Relaxed crystal structures

HfTiAl (P-3m1), relaxed in r2SCAN:
{"group": "P-3m1", "cell": {"a": 4.735, "c": 5.687}, "sites": [["Hf", "2d", "1/3", "2/3", 0.23], ["Ti", "1a", 0, 0, 0], ["Ti", "1b", 0, 0, 0.5], ["Al", "2d", "1/3", "2/3", 0.7307]]}

Li3Ir2Al4 (P-3m1), relaxed in r2SCAN:
{"group": "P-3m1", "cell": {"a": 4.217, "c": 8.057}, "sites": [["Li", "1a", 0, 0, 0], ["Li", "2d", "1/3", "2/3", 0.4484], ["Ir", "2d", "1/3", "2/3", 0.7871], ["Al", "2c", 0, 0, 0.3152], ["Al", "2d", "1/3", "2/3", 0.1082]]}

Mg2IrAl3 (P63/mmc), relaxed in r2SCAN:
{"group": "P6_3/mmc", "cell": {"a": 5.222, "c": 8.443}, "sites": [["Mg", "4f", "1/3", "2/3", 0.056], ["Ir", "2a", 0, 0, 0], ["Al", "6h", 0.8353, 0.6706, 0.25]]}

ThAlGe (Cmcm), relaxed in r2SCAN:
{"group": "Cmcm", "cell": {"a": 4.237, "b": 10.474, "c": 6.014}, "sites": [["Th", "4c", 0, 0.3096, 0.25], ["Al", "4a", 0, 0, 0], ["Ge", "4c", 0, 0.6019, 0.25]]}

ThAlGe (I41md), relaxed in r2SCAN:
{"group": "I4_1md", "cell": {"a": 4.255, "c": 14.913}, "sites": [["Th", "4a", 0, 0, 0], ["Al", "4a", 0, 0, 0.4167], ["Ge", "4a", 0, 0, 0.5833]]}

Zr2Al (P63/mmc), relaxed in PBEsol:
{"group": "P6_3/mmc", "cell": {"a": 4.859, "c": 5.857}, "sites": [["Zr", "2a", 0, 0, 0], ["Zr", "2c", "1/3", "2/3", 0.25], ["Al", "2d", "1/3", "2/3", 0.75]]}

HfTiAl (P63/mmc), relaxed in PBEsol:
{"group": "P6_3/mmc", "cell": {"a": 4.688, "c": 5.621}, "sites": [["Ti", "2a", 0, 0, 0], ["Hf", "2c", "1/3", "2/3", 0.25], ["Al", "2d", "1/3", "2/3", 0.75]]}
